Relaxed structures from a DFT study of Ti(NMe2)4 adsorbed on bare anatase TiO2(101)

They can include metastable forms and reference structures, such as a clean host or a free molecule. Learned potentials proposed many of the starting structures, and made any amorphous part.

A slab (C8H24N4O160Ti81), relaxed in r2SCAN+rVV10 with the first 60 atoms held:
277
Lattice="15.2732 0 0 -6.3596 12.6643 0 0 0 37" pbc="T T F"
O 1.022 1.132 5
O 8.659 1.132 5
O -1.777 3.665 5
O 5.859 3.665 5
O 3.06 6.198 5
O 10.697 6.198 5
O 0.261 8.731 5
O 7.897 8.731 5
O -2.538 11.264 5
O 5.098 11.264 5
O 3.832 1.424 5.66
O 11.469 1.424 5.66
O 1.033 3.957 5.66
O 8.669 3.957 5.66
O -1.767 6.49 5.66
O 5.87 6.49 5.66
O 3.071 9.023 5.66
O 10.707 9.023 5.66
O 0.272 11.556 5.66
O 7.908 11.556 5.66
Ti 2.092 2.314 5.878
Ti 9.729 2.314 5.878
Ti -0.707 4.847 5.878
Ti 6.929 4.847 5.878
Ti -3.506 7.38 5.878
Ti 4.13 7.38 5.878
Ti 1.331 9.913 5.878
Ti 8.968 9.913 5.878
Ti -1.468 12.445 5.878
Ti 6.168 12.445 5.878
Ti 0.23 0.257 6.408
Ti 7.866 0.257 6.408
O 6.208 1.238 6.402
O 13.845 1.238 6.402
Ti 5.067 2.79 6.408
Ti 12.704 2.79 6.408
O 3.409 3.77 6.402
O 11.046 3.77 6.402
Ti 2.268 5.323 6.408
Ti 9.905 5.323 6.408
O 0.61 6.303 6.402
O 8.247 6.303 6.402
Ti -0.531 7.856 6.408
Ti 7.105 7.856 6.408
O -2.189 8.836 6.402
O 5.447 8.836 6.402
Ti -3.331 10.389 6.408
Ti 4.306 10.389 6.408
O -4.988 11.369 6.402
O 2.648 11.369 6.402
O 1.455 1.611 7.378
O 9.092 1.611 7.378
O -1.344 4.144 7.378
O 6.293 4.144 7.378
O 3.494 6.676 7.378
O 11.13 6.676 7.378
O 0.694 9.209 7.378
O 8.331 9.209 7.378
O -2.105 11.742 7.378
O 5.532 11.742 7.378
O 4.783 2.473 8.448
O 1.985 5.008 8.446
O 9.621 5.003 8.449
O -0.813 7.542 8.449
O 6.822 7.539 8.448
O -3.615 10.076 8.45
O 4.02 10.073 8.45
O 8.856 12.606 8.446
O 12.414 2.471 8.458
O 1.217 12.602 8.464
Ti 1.115 1.24 9.32
Ti 8.741 1.219 9.303
Ti -1.698 3.753 9.317
Ti 5.96 3.768 9.32
Ti 3.161 6.301 9.32
Ti 10.791 6.3 9.32
Ti 0.358 8.837 9.32
Ti 7.993 8.839 9.321
Ti -2.443 11.373 9.319
Ti 5.191 11.373 9.32
O 2.783 0.267 9.385
O 10.413 0.263 9.39
O -0.018 2.799 9.385
O 7.622 2.793 9.386
O 4.826 5.333 9.382
O 12.458 5.33 9.388
O 2.025 7.866 9.384
O 9.661 7.867 9.384
O -0.777 10.399 9.389
O 6.858 10.397 9.384
O 5.189 0.112 9.932
O 12.822 0.111 9.925
O 2.389 2.645 9.923
O 10.027 2.643 9.929
O -0.407 5.181 9.916
O 7.231 5.175 9.924
O -3.207 7.71 9.918
O 4.432 7.711 9.927
O 1.628 10.243 9.932
O 9.266 10.245 9.924
Ti 4.043 1.667 9.986
Ti 11.668 1.657 10.029
Ti 1.239 4.201 9.982
Ti 8.89 4.187 9.99
Ti -1.55 6.722 9.984
Ti 6.09 6.725 9.986
Ti -4.35 9.256 9.986
Ti 3.285 9.258 9.987
Ti 0.468 11.775 10.042
Ti 8.12 11.795 9.983
O 0.4 0.45 10.841
O 5.243 2.985 10.844
O 2.447 5.516 10.841
O 10.076 5.515 10.844
O 7.282 8.049 10.844
O -0.361 8.061 10.848
O -3.145 10.58 10.849
O 4.478 10.587 10.849
O 8.045 0.447 10.855
O 12.875 2.979 10.851
O 0.964 3.891 11.944
O -1.827 6.422 11.943
O 2.997 8.953 11.949
O 10.646 8.954 11.946
O 7.832 11.486 11.95
O 3.773 1.35 11.95
O 11.396 1.337 11.984
O 8.603 3.881 11.958
O 5.808 6.413 11.953
O 0.197 11.478 11.998
Ti 0.114 0.146 12.805
Ti 7.75 0.122 12.759
Ti 12.57 2.641 12.809
Ti 4.973 2.671 12.806
Ti 2.172 5.199 12.803
Ti 9.796 5.2 12.81
Ti -0.628 7.743 12.801
Ti 6.998 7.742 12.807
Ti -3.436 10.286 12.798
Ti 4.202 10.286 12.8
O 6.622 1.686 12.874
O 14.245 1.686 12.879
O 3.822 4.22 12.871
O 11.451 4.217 12.868
O 1.022 6.758 12.862
O 8.651 6.752 12.872
O -1.78 9.292 12.915
O 5.856 9.292 12.867
O -4.58 11.823 12.87
O 3.047 11.816 12.9
O 1.382 1.543 13.38
O 9.024 1.537 13.424
O -1.413 4.068 13.403
O 6.227 4.064 13.417
O 3.43 6.596 13.406
O 11.062 6.599 13.389
O 8.263 9.134 13.402
O 5.451 11.661 13.448
Ti 3.044 0.574 13.468
Ti 0.243 3.107 13.464
Ti 7.902 3.086 13.486
Ti -2.545 5.615 13.453
Ti 5.1 5.626 13.476
Ti 2.294 8.154 13.465
Ti 9.927 8.153 13.461
O 0.62 9.129 13.454
Ti 7.128 10.698 13.473
O -2.183 11.666 13.451
Ti 10.657 0.553 13.593
Ti -0.553 10.653 13.635
O 4.238 1.862 14.347
O 1.434 4.392 14.338
O -1.368 6.922 14.338
O 3.474 9.447 14.34
O -4.172 9.457 14.338
O 8.302 11.997 14.344
O 11.862 1.875 14.367
O 9.073 4.393 14.357
O 6.268 6.929 14.351
O 0.691 12.026 14.371
O 2.671 0.265 15.402
O -0.066 2.728 15.413
O 7.554 2.74 15.431
O 4.765 5.259 15.426
O 12.387 5.272 15.393
O 1.984 7.772 15.411
O 9.615 7.79 15.402
O 6.819 10.31 15.416
O 10.331 0.23 15.501
O -0.8 10.397 15.544
Ti 0.404 11.693 16.227
Ti -1.624 6.618 16.338
Ti -4.422 9.199 16.337
Ti 3.207 9.188 16.337
O 5.593 0.559 16.412
O 13.243 0.577 16.369
Ti 11.559 1.525 16.389
Ti 3.939 1.554 16.373
O 2.812 3.118 16.391
O 10.437 3.106 16.423
Ti 1.149 4.083 16.38
Ti 8.79 4.09 16.399
O 0.037 5.646 16.355
O 7.661 5.646 16.395
Ti 6.002 6.615 16.39
O -2.738 8.194 16.431
O 4.853 8.159 16.401
O 2.085 10.741 16.359
O 9.662 10.708 16.379
Ti 8.003 11.693 16.389
Ti -0.728 2.035 16.906
Ti 6.918 2.035 16.928
Ti 4.132 4.562 16.926
Ti 11.773 4.554 16.893
Ti 1.364 7.091 16.917
Ti 8.995 7.111 16.912
Ti 6.172 9.61 16.906
Ti -4.301 12.174 16.886
O -3.218 10.591 17.003
O 12.829 2.925 17.127
O 10.035 5.459 17.15
O 7.238 7.98 17.149
O 4.442 10.509 17.096
Ti 3.321 12.147 17.143
O 0.318 0.384 17.164
O 7.963 0.415 17.162
O 5.17 2.91 17.162
O 2.393 5.455 17.176
O -0.39 7.938 17.199
Ti -1.548 9.498 17.336
O 3.15 0.673 17.788
O 10.884 0.684 17.849
O 0.352 3.22 17.789
O 7.982 3.219 17.816
O -2.4 5.716 17.759
O 5.21 5.737 17.807
O 10.063 8.309 17.77
O 2.378 8.35 17.782
O 7.208 10.817 17.802
O -0.115 10.802 17.939
H 5.782 0.516 18.774
N -2.145 9.314 19.139
N 2.789 11.693 19.326
H -2.025 7.22 19.352
H -2.411 11.393 19.354
H 0.174 7.891 19.488
H 3.754 9.807 19.514
Ti 0.865 10.896 19.523
H 8.58 1.063 19.599
H 4.842 11.217 19.555
H -3.593 7.921 19.748
C -2.508 8.079 19.807
H -3.821 10.4 19.782
C -2.72 10.457 19.816
C 5.786 0.691 19.851
C 3.865 10.832 19.867
H 10.254 0.704 20.006
C 9.233 0.318 20.05
H 4.741 0.869 20.13
H 6.356 1.604 20.079
H 1.678 7.409 20.308
C 0.757 8 20.399
N -0.036 12.2 20.548
N 1.072 9.393 20.634
H -2.225 8.13 20.867
H -2.418 10.473 20.871
H 3.853 10.837 20.961
H 8.956 0.192 21.104
H 0.169 7.59 21.229
C 1.747 9.575 21.904
H 2.664 8.976 21.951
C -0.277 12.292 21.97
H 2.023 10.62 22.065
H -1.345 12.461 22.164
H 6.631 0.471 22.414
H 0.015 11.379 22.482
H 1.099 9.268 22.736

A slab (C8H24N4O160Ti81), relaxed in r2SCAN+rVV10 with the first 60 atoms held:
277
Lattice="15.2732 0 0 -6.3596 12.6643 0 0 0 37" pbc="T T F"
O 1.022 1.132 5
O 8.659 1.132 5
O -1.777 3.665 5
O 5.859 3.665 5
O 3.06 6.198 5
O 10.697 6.198 5
O 0.261 8.731 5
O 7.897 8.731 5
O -2.538 11.264 5
O 5.098 11.264 5
O 3.832 1.424 5.66
O 11.469 1.424 5.66
O 1.033 3.957 5.66
O 8.669 3.957 5.66
O -1.767 6.49 5.66
O 5.87 6.49 5.66
O 3.071 9.023 5.66
O 10.707 9.023 5.66
O 0.272 11.556 5.66
O 7.908 11.556 5.66
Ti 2.092 2.314 5.878
Ti 9.729 2.314 5.878
Ti -0.707 4.847 5.878
Ti 6.929 4.847 5.878
Ti -3.506 7.38 5.878
Ti 4.13 7.38 5.878
Ti 1.331 9.913 5.878
Ti 8.968 9.913 5.878
Ti -1.468 12.445 5.878
Ti 6.168 12.445 5.878
Ti 0.23 0.257 6.408
Ti 7.866 0.257 6.408
O 6.208 1.238 6.402
O 13.845 1.238 6.402
Ti 5.067 2.79 6.408
Ti 12.704 2.79 6.408
O 3.409 3.77 6.402
O 11.046 3.77 6.402
Ti 2.268 5.323 6.408
Ti 9.905 5.323 6.408
O 0.61 6.303 6.402
O 8.247 6.303 6.402
Ti -0.531 7.856 6.408
Ti 7.105 7.856 6.408
O -2.189 8.836 6.402
O 5.447 8.836 6.402
Ti -3.331 10.389 6.408
Ti 4.306 10.389 6.408
O -4.988 11.369 6.402
O 2.648 11.369 6.402
O 1.455 1.611 7.378
O 9.092 1.611 7.378
O -1.344 4.144 7.378
O 6.293 4.144 7.378
O 3.494 6.676 7.378
O 11.13 6.676 7.378
O 0.694 9.209 7.378
O 8.331 9.209 7.378
O -2.105 11.742 7.378
O 5.532 11.742 7.378
O 12.419 2.476 8.447
O 9.619 5.007 8.445
O -0.813 7.54 8.448
O 6.823 7.538 8.447
O 8.859 12.609 8.446
O 4.776 2.469 8.459
O 1.986 5.003 8.451
O -3.613 10.076 8.453
O 4.018 10.072 8.45
O 1.218 12.598 8.458
Ti 1.121 1.24 9.32
Ti 8.736 1.224 9.313
Ti -1.68 3.769 9.32
Ti 5.942 3.752 9.313
Ti 3.159 6.3 9.322
Ti 10.791 6.302 9.318
Ti 0.363 8.837 9.321
Ti 7.991 8.838 9.32
Ti -2.438 11.371 9.32
Ti 5.189 11.372 9.322
O 2.783 0.265 9.387
O 10.413 0.264 9.389
O -0.013 2.801 9.384
O 7.616 2.794 9.384
O 4.821 5.326 9.389
O 12.461 5.334 9.383
O 2.026 7.866 9.384
O 9.662 7.87 9.386
O -0.776 10.395 9.387
O 6.86 10.4 9.381
O 5.189 0.109 9.93
O 12.824 0.115 9.916
O 2.389 2.643 9.942
O 10.025 2.645 9.916
O -0.406 5.179 9.922
O 7.229 5.175 9.918
O -3.206 7.713 9.922
O 4.432 7.708 9.921
O 1.63 10.24 9.942
O 9.267 10.247 9.92
Ti 4.037 1.649 10.028
Ti 11.673 1.667 9.983
Ti 1.247 4.199 9.991
Ti 8.881 4.191 9.983
Ti -1.554 6.729 9.981
Ti 6.092 6.718 9.984
Ti -4.353 9.262 9.988
Ti 3.293 9.256 9.991
Ti 0.477 11.78 10.028
Ti 8.117 11.796 9.979
O 0.407 0.45 10.844
O 12.879 2.984 10.842
O 2.44 5.521 10.848
O 10.077 5.515 10.836
O -0.355 8.05 10.846
O 7.274 8.052 10.841
O 4.483 10.579 10.846
O 8.029 0.451 10.85
O 5.242 2.973 10.851
O -3.147 10.592 10.857
O 11.403 1.352 11.947
O 8.603 3.882 11.948
O -1.827 6.416 11.945
O 10.649 8.961 11.944
O 7.838 11.488 11.941
O 3.767 1.321 11.987
O 0.961 3.891 11.96
O 5.804 6.415 11.951
O 3.014 8.939 11.961
O 0.177 11.478 11.986
Ti 0.128 0.146 12.795
Ti 7.734 0.122 12.794
Ti 4.946 2.647 12.794
Ti 12.596 2.67 12.805
Ti 2.171 5.198 12.814
Ti 9.794 5.202 12.803
Ti -0.624 7.74 12.799
Ti 6.988 7.74 12.806
Ti -3.416 10.289 12.805
Ti 4.188 10.278 12.814
O 6.607 1.68 12.901
O 14.25 1.689 12.876
O 3.823 4.224 12.857
O 11.456 4.224 12.86
O 1.019 6.746 12.888
O 8.651 6.758 12.856
O -1.777 9.29 12.899
O 5.845 9.286 12.877
O -4.577 11.823 12.898
O 3.054 11.824 12.855
O 1.377 1.537 13.406
O 9.019 1.537 13.404
O -1.414 4.067 13.417
O 6.227 4.065 13.408
O 3.427 6.595 13.422
O 11.061 6.604 13.394
Ti 9.918 8.16 13.441
O 0.632 9.123 13.408
O 8.258 9.138 13.389
O 5.456 11.668 13.408
Ti 10.671 0.572 13.464
Ti 0.251 3.101 13.481
Ti 7.889 3.096 13.477
Ti -2.552 5.631 13.457
Ti 5.103 5.612 13.473
Ti 2.302 8.153 13.485
Ti 7.118 10.699 13.455
O -2.185 11.653 13.525
Ti 3.022 0.554 13.595
Ti -0.512 10.66 13.595
O 11.849 1.869 14.343
O 9.07 4.41 14.339
O -1.372 6.925 14.342
O 6.265 6.926 14.349
O -4.176 9.455 14.34
O 8.297 11.993 14.338
O 4.204 1.906 14.352
O 1.456 4.368 14.361
O 3.444 9.481 14.363
O 0.714 11.973 14.352
O 10.347 0.191 15.41
O -0.078 2.725 15.427
O 7.588 2.763 15.425
O 4.755 5.255 15.419
O 12.388 5.269 15.402
O 1.964 7.792 15.431
O 9.588 7.798 15.384
O 6.802 10.322 15.398
O 2.659 0.311 15.518
O -0.719 10.275 15.517
O 5.694 0.665 16.172
Ti 3.995 1.524 16.334
Ti -1.618 6.605 16.349
Ti -4.438 9.164 16.316
Ti 0.361 11.722 16.334
Ti 8.011 11.707 16.347
O 13.228 0.578 16.365
Ti 11.563 1.559 16.374
O 10.441 3.114 16.387
Ti 1.166 4.053 16.398
Ti 8.779 4.097 16.393
O 0.016 5.623 16.371
O 7.642 5.649 16.391
Ti 5.973 6.622 16.384
O -2.76 8.197 16.401
O 4.838 8.169 16.395
Ti 3.168 9.157 16.404
O 9.706 10.742 16.397
O 2.801 3.068 16.494
O 2.016 10.69 16.498
Ti -0.741 2.038 16.92
Ti 6.934 2.033 16.912
Ti 4.137 4.541 16.919
Ti 11.754 4.573 16.902
Ti 1.34 7.066 16.922
Ti 8.956 7.104 16.886
Ti 6.157 9.629 16.896
Ti 3.35 12.161 16.911
O 7.996 0.408 17.114
O 5.208 2.929 17.119
O 12.801 2.917 17.143
O 2.385 5.432 17.147
O 10.028 5.471 17.134
O 7.218 7.99 17.134
Ti -1.508 9.562 17.126
O -3.231 10.5 17.146
O 4.422 10.516 17.128
Ti -4.334 12.122 17.128
O 0.308 0.402 17.17
O -0.394 7.95 17.168
O 10.033 8.292 17.749
O 3.566 0.5 17.794
O 10.783 0.678 17.791
O 0.332 3.211 17.811
O 8.007 3.233 17.806
O -2.419 5.734 17.772
O 5.19 5.738 17.8
O 2.4 8.251 17.815
O 7.218 10.828 17.767
O -0.617 11.194 17.793
H -2.201 7.501 19.221
N -1.642 9.542 19.216
H 8.942 11.263 19.218
N -4.345 11.992 19.217
H -3.562 8.62 19.259
H 10.171 10.001 19.252
Ti -2.066 11.78 19.302
H 2.244 1.418 19.496
H 4.225 2.123 19.548
H 0.419 9.956 19.495
H 0.943 11.999 19.53
N 5.585 0.53 19.646
C -2.549 8.458 19.623
C -5.348 10.995 19.62
H 7.626 1.066 19.68
H 5.917 2.614 19.693
H 0.611 0.81 19.765
H -0.043 8.277 19.769
C 1.675 0.583 19.899
C -0.363 9.317 19.899
C 6.964 0.254 20.006
C 5.175 1.873 20.018
H -2.57 8.354 20.711
H -5.452 10.961 20.707
H 1.877 0.498 20.973
H -0.466 9.513 20.973
H 7.112 0.143 21.089
H 5.056 2.001 21.103
H -3.687 10.027 21.097
N -2.256 11.577 21.236
C -3.153 10.608 21.835
H 5.448 0.354 22.006
C -1.607 12.261 22.335
H -2.599 9.912 22.482
H -3.894 11.109 22.477
H 4.006 0.079 22.985
H -1.059 11.546 22.968

A slab (C8H24N4O160Ti81), relaxed in r2SCAN+rVV10 with the first 60 atoms held:
277
Lattice="15.2732 0 0 -6.3596 12.6643 0 0 0 37" pbc="T T F"
O 1.022 1.132 5
O 8.659 1.132 5
O -1.777 3.665 5
O 5.859 3.665 5
O 3.06 6.198 5
O 10.697 6.198 5
O 0.261 8.731 5
O 7.897 8.731 5
O -2.538 11.264 5
O 5.098 11.264 5
O 3.832 1.424 5.66
O 11.469 1.424 5.66
O 1.033 3.957 5.66
O 8.669 3.957 5.66
O -1.767 6.49 5.66
O 5.87 6.49 5.66
O 3.071 9.023 5.66
O 10.707 9.023 5.66
O 0.272 11.556 5.66
O 7.908 11.556 5.66
Ti 2.092 2.314 5.878
Ti 9.729 2.314 5.878
Ti -0.707 4.847 5.878
Ti 6.929 4.847 5.878
Ti -3.506 7.38 5.878
Ti 4.13 7.38 5.878
Ti 1.331 9.913 5.878
Ti 8.968 9.913 5.878
Ti -1.468 12.445 5.878
Ti 6.168 12.445 5.878
Ti 0.23 0.257 6.408
Ti 7.866 0.257 6.408
O 6.208 1.238 6.402
O 13.845 1.238 6.402
Ti 5.067 2.79 6.408
Ti 12.704 2.79 6.408
O 3.409 3.77 6.402
O 11.046 3.77 6.402
Ti 2.268 5.323 6.408
Ti 9.905 5.323 6.408
O 0.61 6.303 6.402
O 8.247 6.303 6.402
Ti -0.531 7.856 6.408
Ti 7.105 7.856 6.408
O -2.189 8.836 6.402
O 5.447 8.836 6.402
Ti -3.331 10.389 6.408
Ti 4.306 10.389 6.408
O -4.988 11.369 6.402
O 2.648 11.369 6.402
O 1.455 1.611 7.378
O 9.092 1.611 7.378
O -1.344 4.144 7.378
O 6.293 4.144 7.378
O 3.494 6.676 7.378
O 11.13 6.676 7.378
O 0.694 9.209 7.378
O 8.331 9.209 7.378
O -2.105 11.742 7.378
O 5.532 11.742 7.378
O 12.418 2.475 8.444
O 1.986 5.008 8.448
O 9.622 5.005 8.447
O -3.615 10.076 8.446
O 8.858 12.607 8.446
O 4.785 2.47 8.451
O -0.813 7.543 8.453
O 6.817 7.54 8.45
O 4.018 10.065 8.459
O 1.216 12.6 8.459
Ti 1.119 1.236 9.32
Ti 8.742 1.22 9.313
Ti -1.683 3.769 9.318
Ti 5.958 3.768 9.322
Ti 3.162 6.304 9.32
Ti 10.79 6.305 9.32
Ti 0.361 8.838 9.321
Ti 7.988 8.839 9.322
Ti -2.439 11.372 9.32
Ti 5.176 11.355 9.314
O 2.786 0.268 9.384
O 10.415 0.261 9.384
O -0.013 2.801 9.383
O 7.62 2.793 9.389
O 4.825 5.333 9.384
O 12.461 5.337 9.387
O 2.023 7.862 9.387
O 9.659 7.867 9.381
O -0.778 10.396 9.387
O 6.853 10.396 9.389
O 5.189 0.11 9.942
O 12.824 0.112 9.916
O 2.393 2.646 9.922
O 10.028 2.642 9.918
O -0.406 5.181 9.922
O 7.231 5.175 9.921
O -3.207 7.714 9.921
O 4.429 7.707 9.942
O 1.629 10.241 9.93
O 9.263 10.246 9.916
Ti 4.046 1.666 9.991
Ti 11.681 1.658 9.983
Ti 1.245 4.196 9.981
Ti 8.891 4.185 9.984
Ti -1.554 6.729 9.988
Ti 6.092 6.723 9.991
Ti 3.276 9.247 10.028
Ti -4.357 9.263 9.979
Ti 0.477 11.781 10.027
Ti 8.113 11.799 9.983
O 0.404 0.451 10.842
O 5.239 2.987 10.848
O 12.876 2.982 10.836
O 2.444 5.518 10.846
O 10.073 5.519 10.841
O 7.282 8.046 10.846
O -3.154 10.581 10.844
O 8.041 0.44 10.851
O -0.347 8.059 10.857
O 4.468 10.582 10.851
O 11.402 1.349 11.948
O 0.972 3.883 11.944
O -1.825 6.428 11.944
O 10.637 8.954 11.942
O 7.842 11.483 11.947
O 3.76 1.358 11.96
O 8.603 3.882 11.95
O 5.813 6.407 11.961
O 2.976 8.945 11.987
O 0.206 11.452 11.987
Ti 0.122 0.137 12.805
Ti 7.745 0.114 12.794
Ti 4.97 2.665 12.814
Ti 12.593 2.669 12.802
Ti 2.175 5.207 12.798
Ti 9.787 5.207 12.805
Ti 6.987 7.745 12.814
Ti -0.617 7.756 12.806
Ti -3.433 10.277 12.795
Ti 4.174 10.253 12.795
O 6.622 1.691 12.856
O 14.255 1.691 12.86
O 3.818 4.213 12.888
O 11.45 4.225 12.856
O 1.022 6.757 12.9
O 8.644 6.753 12.877
O -1.778 9.29 12.898
O 5.853 9.291 12.856
O -4.584 11.82 12.876
O 3.046 11.811 12.901
O 1.385 1.534 13.417
O 9.025 1.532 13.409
O -1.414 4.071 13.393
O 6.226 4.062 13.421
Ti -2.557 5.627 13.441
O 3.431 6.59 13.408
O 11.057 6.605 13.39
O 8.255 9.135 13.409
O -2.183 11.668 13.406
O 5.458 11.669 13.404
Ti 3.05 0.568 13.48
Ti 10.688 0.563 13.477
Ti 0.247 3.097 13.457
Ti 7.902 3.079 13.472
Ti 5.101 5.62 13.485
Ti 9.917 8.166 13.455
O 0.614 9.12 13.526
Ti 7.11 10.703 13.465
Ti 2.287 8.127 13.597
Ti -0.538 10.685 13.594
O 11.869 1.877 14.339
O 1.426 4.392 14.342
O 9.064 4.393 14.349
O -1.377 6.922 14.34
O -4.178 9.46 14.338
O 8.288 12 14.343
O 4.255 1.834 14.361
O 6.243 6.948 14.364
O 3.513 9.441 14.353
O 0.643 12.037 14.351
O 2.721 0.191 15.426
O 10.388 0.228 15.425
O -0.087 2.735 15.401
O 7.553 2.724 15.418
O 4.763 5.259 15.43
O 12.387 5.265 15.385
O 9.601 7.789 15.399
O 6.785 10.323 15.411
O 2.081 7.742 15.519
O -0.901 10.441 15.518
O 2.133 10.796 16.172
Ti 1.182 4.071 16.347
Ti -1.638 6.63 16.316
Ti -4.463 9.174 16.348
Ti 3.159 9.189 16.337
Ti 0.433 11.654 16.334
O 13.239 0.581 16.387
Ti 3.965 1.52 16.397
Ti 11.578 1.564 16.392
O 2.815 3.089 16.37
O 10.441 3.116 16.39
Ti 8.772 4.09 16.384
O 7.637 5.637 16.395
O 0.039 5.664 16.401
Ti 5.967 6.625 16.404
O -2.768 8.209 16.397
O 9.667 10.708 16.366
Ti 8.002 11.69 16.375
O 5.6 0.534 16.495
O 4.814 8.157 16.499
Ti -0.72 2.04 16.901
Ti 6.936 2.009 16.918
Ti 4.14 4.533 16.922
Ti 11.755 4.57 16.886
Ti 8.956 7.096 16.896
Ti 6.148 9.628 16.912
Ti -4.302 12.169 16.92
Ti 3.373 12.165 16.911
O 0.327 0.383 17.142
O 8.007 0.397 17.115
O 5.183 2.899 17.147
O 12.827 2.938 17.134
O 10.017 5.457 17.134
Ti 1.291 7.028 17.127
O -0.432 7.966 17.147
O 7.221 7.983 17.129
Ti -1.536 9.588 17.127
O 4.434 10.54 17.118
O 2.405 5.416 17.167
O -3.252 10.532 17.17
O -2.441 5.758 17.749
O 3.13 0.678 17.811
O 10.804 0.701 17.806
O 0.381 3.199 17.771
O 7.989 3.205 17.799
O 5.199 5.718 17.815
O 10.017 8.294 17.768
O 2.179 8.661 17.795
O 0.003 10.633 17.795
O 7.222 10.809 17.792
H 0.618 4.958 19.215
N 1.16 7.003 19.216
H -3.526 8.711 19.226
N -1.545 9.455 19.217
H -0.752 6.065 19.257
H -2.287 7.459 19.257
Ti 0.728 9.247 19.303
H 3.222 7.424 19.49
H -1.328 11.547 19.495
H 0.657 12.262 19.537
C 0.262 5.911 19.62
C -2.54 8.451 19.624
H 3.725 9.46 19.559
N 2.012 10.666 19.649
H 8.712 0.085 19.672
H 4.056 11.192 19.689
H 2.766 5.744 19.768
H -2.956 10.928 19.769
C 2.442 6.784 19.897
C -1.89 10.708 19.899
C 3.387 10.387 20.021
C 1.609 12.014 20.006
H 0.243 5.802 20.707
H -2.639 8.418 20.712
H 2.341 6.982 20.97
H -1.685 10.624 20.973
H -0.868 7.466 21.098
H 3.526 10.289 21.107
H 1.494 12.155 21.09
N 0.539 9.038 21.237
C -0.341 8.054 21.836
H 1.841 10.518 22.006
C 1.16 9.748 22.335
H 0.226 7.365 22.481
H -1.088 8.541 22.482
H 1.719 9.052 22.98
H 0.397 10.219 22.974
